Relaxed point defects in ZnRe10Mo3W2Hf8 (C2/m)

Each is one defect in a periodic cell, named by the atoms that it adds and removes. Nearby atoms may have rearranged, and its site needn't be the most stable one. Unless it was free, the lattice is the bulk crystal's, which may come from another functional.

One Hf vacancy (Hf31Mo12Re40W8Zn4), relaxed in PBEsol:
95
Lattice="-9.0377 -5.2354 0.0098 -18.0754 0 0.0197 -36.1025 0 -17.2318" pbc="T T T"
Zn -49.665 -2.621 -17.189
Zn -40.627 -2.615 -17.199
Zn -45.151 0 -17.197
Zn -36.118 0 -17.204
Hf -55.692 -2.606 -16.624
Hf -46.654 -2.63 -16.634
Hf -51.169 0 -16.586
Hf -42.126 0 -16.645
Re -39.858 -3.961 -15.061
Re -53.405 -3.891 -15.05
Re -48.896 -1.274 -15.051
Re -44.368 -1.345 -15.06
Re -39.856 -1.278 -15.054
Re -35.332 -1.33 -15.058
Re -48.894 -3.958 -15.045
Re -44.37 -3.906 -15.048
Mo -51.189 -2.598 -15.034
Mo -42.151 -2.638 -15.043
Mo -46.679 0 -15.04
Mo -37.618 0 -15.03
Hf -46.642 -2.627 -13.418
Hf -37.604 -2.609 -13.428
Hf -42.123 0 -13.434
W -33.113 0 -13.354
Re -40.659 -2.659 -12.882
Re -31.622 -2.577 -12.892
Re -27.074 0 -12.919
Re -35.939 0 -12.846
Hf -43.629 -2.654 -12.357
Hf -34.592 -2.582 -12.367
Hf -39.095 0 -12.359
Hf -30.146 0 -12.369
Re -41.534 -4.011 -10.785
Re -32.365 -3.953 -10.78
Re -45.843 -3.933 -10.783
Re -36.887 -3.871 -10.77
W -39.105 -2.621 -10.78
W -30.067 -2.615 -10.79
Re -27.849 -1.364 -10.779
Re -41.403 -1.283 -10.77
Re -36.805 -1.303 -10.792
Re -32.496 -1.225 -10.794
W -25.555 0 -10.791
Hf -30.14 0 -9.151
Hf -34.619 -2.636 -9.112
Hf -25.581 -2.6 -9.122
Hf -21.026 0 -9.149
Mo -36.086 0 -8.663
Mo -40.667 -2.628 -8.628
Mo -31.63 -2.608 -8.637
Mo -27.101 0 -8.607
Hf -37.631 -2.618 -8.073
Hf -28.593 -2.618 -8.083
Hf -33.109 0 -8.056
Hf -24.066 0 -8.08
Re -17.289 -1.338 -6.456
W -19.59 0 -6.45
Re -30.852 -3.961 -6.437
Re -21.819 -3.957 -6.443
Re -35.37 -3.889 -6.418
Re -26.327 -3.898 -6.446
W -33.148 -2.617 -6.413
W -24.111 -2.619 -6.423
Re -30.857 -1.279 -6.433
Re -26.332 -1.347 -6.427
Re -21.814 -1.274 -6.447
W -28.64 0 -6.424
Hf -28.618 -2.624 -4.82
Hf -19.581 -2.611 -4.83
Hf -24.101 0 -4.818
Hf -15.064 0 -4.824
Re -22.595 -2.616 -4.274
Re -13.558 -2.62 -4.284
Re -18.082 0 -4.288
Re -9.042 0 -4.294
Hf -21.089 0 -3.753
Hf -12.052 0 -3.761
Hf -25.609 -2.621 -3.739
Hf -16.571 -2.615 -3.748
Re -23.374 -3.958 -2.086
Re -14.336 -3.954 -2.103
Re -27.891 -3.895 -2.091
Re -18.852 -3.895 -2.098
Mo -21.078 -2.621 -2.109
Mo -12.04 -2.615 -2.119
Re -23.373 -1.282 -2.093
Re -18.854 -1.341 -2.101
Re -14.336 -1.278 -2.096
Re -9.815 -1.341 -2.108
Mo -16.558 0 -2.113
Mo -7.518 0 -2.12
Hf -16.578 -2.613 -0.512
Hf -7.54 -2.623 -0.522
Hf -12.071 0 -0.525
Hf -3.025 0 -0.545

One W vacancy (Hf32Mo12Re40W7Zn4), relaxed in PBEsol:
95
Lattice="-9.0377 -5.2354 0.0098 -18.0754 0 0.0197 -36.1025 0 -17.2318" pbc="T T T"
Zn -49.659 -2.616 -17.205
Zn -40.621 -2.619 -17.215
Zn -45.151 0 -17.214
Zn -36.118 0 -17.222
Hf -51.164 0 -16.652
Hf -42.126 0 -16.662
Hf -55.687 -2.611 -16.637
Hf -46.65 -2.625 -16.647
Re -48.894 -3.957 -15.063
Re -39.86 -3.957 -15.073
Re -53.411 -3.896 -15.069
Re -44.376 -3.906 -15.063
Mo -51.193 -2.619 -15.059
Mo -42.156 -2.617 -15.069
Re -48.897 -1.279 -15.063
Re -44.373 -1.34 -15.079
Re -39.856 -1.278 -15.073
Re -35.338 -1.329 -15.073
Mo -46.674 0 -15.057
Mo -37.635 0 -15.063
Hf -33.105 0 -13.454
Hf -46.649 -2.617 -13.428
Hf -37.612 -2.618 -13.438
Hf -42.125 0 -13.442
Re -40.649 -2.631 -12.887
Re -31.611 -2.604 -12.897
Re -45.154 0 -12.906
Re -36.059 0 -12.863
Hf -43.642 -2.622 -12.37
Hf -34.604 -2.613 -12.38
Hf -39.095 0 -12.371
Hf -30.12 0 -12.36
Re -41.501 -4.012 -10.757
Re -32.362 -3.954 -10.777
Re -45.835 -3.927 -10.776
Re -36.876 -3.873 -10.771
W -39.094 -2.618 -10.779
W -30.056 -2.618 -10.789
Re -27.838 -1.362 -10.781
Re -41.399 -1.281 -10.767
Re -36.798 -1.309 -10.785
Re -32.463 -1.224 -10.767
W -25.546 0 -10.792
Hf -21.012 0 -9.155
Hf -34.611 -2.637 -9.115
Hf -25.573 -2.599 -9.125
Hf -30.123 0 -9.149
Mo -36.069 0 -8.667
Mo -40.653 -2.625 -8.627
Mo -31.616 -2.61 -8.637
Mo -27.089 0 -8.609
Hf -37.618 -2.616 -8.079
Hf -28.58 -2.62 -8.089
Hf -24.051 0 -8.087
Hf -33.097 0 -8.047
Re -26.313 -3.896 -6.451
Re -21.8 -1.274 -6.452
Re -17.275 -1.339 -6.461
W -19.575 0 -6.459
Re -30.837 -3.961 -6.442
Re -21.804 -3.956 -6.445
Re -35.358 -3.889 -6.423
W -33.134 -2.62 -6.419
W -24.096 -2.616 -6.429
Re -30.842 -1.279 -6.435
Re -26.32 -1.347 -6.432
W -28.626 0 -6.428
Hf -28.606 -2.625 -4.829
Hf -19.568 -2.61 -4.839
Hf -24.087 0 -4.827
Hf -15.05 0 -4.831
Re -22.584 -2.617 -4.281
Re -13.547 -2.618 -4.291
Re -18.067 0 -4.298
Re -9.028 0 -4.302
Hf -16.561 -2.615 -3.759
Hf -21.08 0 -3.764
Hf -12.04 0 -3.77
Hf -25.599 -2.62 -3.749
Re -23.365 -3.957 -2.102
Re -14.328 -3.955 -2.114
Re -27.886 -3.895 -2.106
Re -18.845 -3.894 -2.112
Mo -21.069 -2.62 -2.119
Mo -12.031 -2.616 -2.129
Re -23.366 -1.281 -2.104
Re -18.849 -1.34 -2.116
Re -14.327 -1.279 -2.112
Re -9.808 -1.341 -2.122
Mo -16.553 0 -2.126
Mo -7.511 0 -2.133
Hf -3.02 0 -0.557
Hf -16.578 -2.618 -0.529
Hf -7.54 -2.618 -0.539
Hf -12.059 0 -0.54

One Mo vacancy (Hf32Mo11Re40W8Zn4), relaxed in PBEsol:
95
Lattice="-9.0377 -5.2354 0.0098 -18.0754 0 0.0197 -36.1025 0 -17.2318" pbc="T T T"
Zn -54.176 -5.234 -17.21
Hf -51.166 -5.234 -16.652
Hf -55.684 -2.616 -16.652
Hf -46.647 -2.616 -16.662
Hf -60.204 -5.234 -16.636
Mo -55.713 -5.234 -15.06
Mo -46.671 -5.234 -15.065
Re -48.897 -3.955 -15.081
Re -39.858 -3.953 -15.089
Re -53.417 -3.893 -15.07
Re -44.375 -3.893 -15.076
Mo -51.193 -2.618 -15.063
Mo -42.155 -2.614 -15.073
Re -48.896 -1.279 -15.079
Re -44.379 -1.34 -15.08
Re -39.859 -1.277 -15.09
Re -35.338 -1.339 -15.086
Hf -51.184 -5.234 -13.422
Hf -42.143 -5.234 -13.429
Hf -46.663 -2.618 -13.432
Hf -37.625 -2.614 -13.442
Re -45.157 -5.234 -12.893
Re -36.121 -5.234 -12.911
Re -40.64 -2.616 -12.911
Re -31.602 -2.616 -12.921
Hf -48.175 -5.234 -12.362
Hf -39.136 -5.234 -12.365
Hf -43.655 -2.622 -12.354
Hf -34.618 -2.61 -12.364
W -34.599 -5.234 -10.764
Re -32.383 -3.955 -10.757
Re -36.905 -3.889 -10.759
W -39.129 -2.619 -10.763
W -30.092 -2.613 -10.773
Re -32.384 -1.273 -10.75
Re -27.868 -1.343 -10.769
W -43.642 -5.234 -10.741
Re -41.422 -3.959 -10.741
Re -45.949 -3.891 -10.733
Re -41.421 -1.277 -10.748
Re -36.911 -1.341 -10.743
Hf -39.174 -5.234 -9.103
Hf -30.128 -5.234 -9.145
Hf -34.646 -2.612 -9.104
Hf -25.608 -2.62 -9.114
Mo -36.137 -5.234 -8.582
Mo -31.61 -2.624 -8.554
Mo -22.572 -2.608 -8.564
W -27.153 -5.234 -8.539
Hf -37.652 -2.631 -8.065
Hf -28.615 -2.601 -8.075
Hf -42.216 -5.234 -8.037
Hf -33.102 -5.234 -8.043
W -37.681 -5.234 -6.4
Re -30.764 -4.011 -6.423
Re -21.826 -3.952 -6.425
Re -35.387 -3.874 -6.411
Re -26.432 -3.921 -6.409
W -33.169 -2.617 -6.402
W -24.131 -2.615 -6.412
Re -26.349 -1.358 -6.421
Re -30.864 -1.28 -6.415
Re -17.395 -1.311 -6.419
Re -21.727 -1.221 -6.433
Hf -33.105 -5.234 -4.831
Hf -24.133 -5.234 -4.821
Hf -28.622 -2.619 -4.81
Hf -19.584 -2.613 -4.82
Re -27.165 -5.234 -4.33
Re -18.072 -5.234 -4.285
Re -31.615 -2.629 -4.294
Re -22.577 -2.603 -4.304
Hf -25.614 -2.614 -3.753
Hf -16.576 -2.618 -3.762
Hf -30.12 -5.234 -3.737
Hf -21.101 -5.234 -3.749
Mo -25.591 -5.234 -2.129
Mo -16.551 -5.234 -2.134
Re -23.369 -3.955 -2.119
Re -14.328 -3.955 -2.128
Re -27.887 -3.905 -2.12
Re -18.852 -3.894 -2.112
Mo -21.07 -2.617 -2.123
Mo -12.032 -2.615 -2.132
Re -23.366 -1.277 -2.118
Re -18.849 -1.328 -2.129
Re -14.332 -1.277 -2.128
Re -9.814 -1.338 -2.122
Hf -7.538 -2.623 -0.554
Hf -21.099 -5.234 -0.53
Hf -12.06 -5.234 -0.539
Hf -16.575 -2.609 -0.544
Zn -27.107 -5.234 0.03
Zn -13.566 -2.617 0.013
Zn -4.528 -2.615 0.003

One Re vacancy (Hf32Mo12Re39W8Zn4), relaxed in PBEsol:
95
Lattice="-9.0377 -5.2354 0.0098 -18.0754 0 0.0197 -36.1025 0 -17.2318" pbc="T T T"
Zn -58.685 -2.621 -17.2
Zn -49.648 -2.615 -17.21
Zn -45.14 0 -17.214
Zn -36.109 0 -17.19
Hf -42.115 0 -16.685
Hf -55.67 -2.599 -16.619
Hf -46.633 -2.637 -16.628
Hf -51.165 0 -16.643
Re -48.864 -3.965 -15.079
Re -39.853 -3.953 -15.083
Re -53.403 -3.881 -15.079
Mo -51.194 -2.615 -15.075
Mo -42.156 -2.621 -15.085
Re -44.365 -1.354 -15.088
Re -48.891 -1.283 -15.073
Re -39.826 -1.27 -15.088
Mo -46.663 0 -15.064
Re -44.367 -3.921 -15.002
Re -35.33 -1.315 -15.012
Mo -37.588 0 -14.98
Hf -37.617 -2.634 -13.456
Hf -42.133 0 -13.472
Hf -33.079 0 -13.483
Hf -46.655 -2.601 -13.446
Re -49.67 -2.62 -12.915
Re -40.633 -2.615 -12.925
Re -45.145 0 -12.924
Hf -43.641 -2.599 -12.375
Hf -34.603 -2.637 -12.385
Hf -39.142 0 -12.364
Hf -30.09 0 -12.38
W -34.643 0 -10.873
Re -41.433 -3.97 -10.786
Re -32.37 -3.959 -10.796
Re -45.918 -3.934 -10.836
Re -36.888 -3.878 -10.786
W -39.1 -2.612 -10.789
W -30.063 -2.623 -10.799
Re -27.85 -1.357 -10.795
Re -41.408 -1.276 -10.786
Re -36.881 -1.302 -10.846
Re -32.396 -1.266 -10.795
W -25.558 0 -10.808
Hf -34.631 -2.605 -9.16
Hf -25.593 -2.63 -9.17
Hf -21.071 0 -9.152
Hf -30.108 0 -9.135
Mo -40.654 -2.621 -8.609
Mo -31.616 -2.614 -8.619
Mo -36.13 0 -8.611
Mo -27.098 0 -8.616
Hf -37.641 -2.616 -8.075
Hf -28.603 -2.62 -8.085
Hf -33.125 0 -8.085
Hf -24.088 0 -8.099
Re -26.334 -3.892 -6.451
Re -17.297 -1.343 -6.461
W -19.606 0 -6.45
Re -30.86 -3.962 -6.433
Re -21.819 -3.96 -6.44
Re -35.374 -3.889 -6.43
W -33.156 -2.619 -6.426
W -24.118 -2.616 -6.436
Re -30.857 -1.275 -6.43
Re -26.336 -1.346 -6.44
Re -21.822 -1.274 -6.443
W -28.636 0 -6.427
Hf -28.615 -2.622 -4.821
Hf -19.577 -2.614 -4.831
Hf -24.099 0 -4.826
Hf -15.061 0 -4.837
Re -22.592 -2.619 -4.286
Re -13.555 -2.616 -4.295
Re -18.072 0 -4.298
Re -9.035 0 -4.303
Hf -25.603 -2.619 -3.752
Hf -16.566 -2.617 -3.762
Hf -21.083 0 -3.76
Hf -12.044 0 -3.761
Re -23.362 -3.958 -2.104
Re -14.322 -3.954 -2.115
Re -27.878 -3.899 -2.09
Re -18.843 -3.894 -2.107
Mo -21.06 -2.618 -2.118
Mo -12.023 -2.618 -2.127
Re -23.36 -1.281 -2.105
Re -18.84 -1.336 -2.1
Re -14.324 -1.278 -2.114
Re -9.806 -1.342 -2.117
Mo -16.548 0 -2.111
Mo -7.513 0 -2.136
Hf -2.999 0 -0.551
Hf -16.573 -2.616 -0.537
Hf -7.535 -2.62 -0.546
Hf -12.048 0 -0.539

One Zn vacancy (Hf32Mo12Re40W8Zn3), relaxed in PBEsol:
95
Lattice="-9.0377 -5.2354 0.0098 -18.0754 0 0.0197 -36.1025 0 -17.2318" pbc="T T T"
Hf -60.149 -5.234 -16.659
Hf -51.125 -5.234 -16.666
Hf -55.652 -2.621 -16.681
Hf -46.614 -2.613 -16.691
Mo -55.683 -5.234 -15.071
Mo -46.636 -5.234 -15.124
Re -48.858 -3.958 -15.1
Re -39.82 -3.952 -15.106
Re -53.379 -3.895 -15.094
Re -44.332 -3.884 -15.126
Mo -51.147 -2.623 -15.076
Mo -42.109 -2.61 -15.086
Re -48.858 -1.281 -15.097
Re -44.341 -1.338 -15.104
Re -39.82 -1.275 -15.11
Re -35.294 -1.35 -15.136
Hf -51.146 -5.234 -13.452
Hf -42.107 -5.234 -13.45
Hf -46.628 -2.619 -13.452
Hf -37.591 -2.614 -13.461
Re -45.117 -5.234 -12.955
Re -54.158 -5.234 -12.918
Re -49.64 -2.615 -12.916
Re -40.602 -2.619 -12.926
Hf -48.132 -5.234 -12.394
Hf -39.097 -5.234 -12.378
Hf -43.621 -2.623 -12.394
Hf -34.583 -2.611 -12.404
W -43.611 -5.234 -10.776
W -34.566 -5.234 -10.79
Re -41.386 -3.961 -10.773
Re -32.348 -3.961 -10.783
Re -45.901 -3.898 -10.773
Re -36.864 -3.886 -10.779
W -39.081 -2.615 -10.782
W -30.043 -2.618 -10.791
Re -41.386 -1.272 -10.773
Re -36.863 -1.336 -10.783
Re -32.348 -1.272 -10.783
Re -27.826 -1.348 -10.789
Hf -39.125 -5.234 -9.119
Hf -30.081 -5.234 -9.136
Hf -34.608 -2.612 -9.134
Hf -25.57 -2.622 -9.143
Mo -36.114 -5.234 -8.601
Mo -27.078 -5.234 -8.6
Mo -40.634 -2.616 -8.595
Mo -31.596 -2.617 -8.605
Hf -42.149 -5.234 -8.062
Hf -33.104 -5.234 -8.077
Hf -37.623 -2.609 -8.056
Hf -28.585 -2.625 -8.066
W -37.661 -5.234 -6.409
W -28.615 -5.234 -6.408
Re -30.837 -3.959 -6.417
Re -21.808 -3.964 -6.431
Re -35.356 -3.89 -6.421
Re -26.319 -3.897 -6.415
W -33.14 -2.617 -6.413
W -24.102 -2.616 -6.423
Re -30.846 -1.27 -6.421
Re -26.318 -1.343 -6.431
Re -21.799 -1.275 -6.427
Re -17.281 -1.336 -6.425
Hf -33.111 -5.234 -4.826
Hf -24.1 -5.234 -4.813
Hf -28.597 -2.607 -4.805
Hf -19.56 -2.626 -4.815
Re -18.068 -5.234 -4.288
Re -22.59 -2.624 -4.267
Re -13.552 -2.609 -4.276
Re -27.083 -5.234 -4.223
Hf -25.597 -2.616 -3.766
Hf -16.559 -2.618 -3.776
Hf -30.094 -5.234 -3.744
Hf -21.107 -5.234 -3.747
Mo -16.529 -5.234 -2.149
Re -23.436 -4.009 -2.116
Re -27.802 -3.9 -2.125
Re -18.835 -3.885 -2.118
Re -14.316 -3.949 -2.137
Mo -21.067 -2.619 -2.138
Mo -12.029 -2.614 -2.148
Re -23.353 -1.285 -2.127
Re -18.765 -1.333 -2.135
Re -9.798 -1.349 -2.128
Re -14.398 -1.224 -2.126
Hf -21.113 -5.234 -0.567
Hf -11.992 -5.234 -0.55
Hf -16.535 -2.644 -0.532
Hf -7.497 -2.589 -0.542
Mo -27.004 -5.234 -0.087
Zn -18.054 -5.234 0.003
Zn -22.582 -2.624 0.001
Zn -13.545 -2.61 -0.009
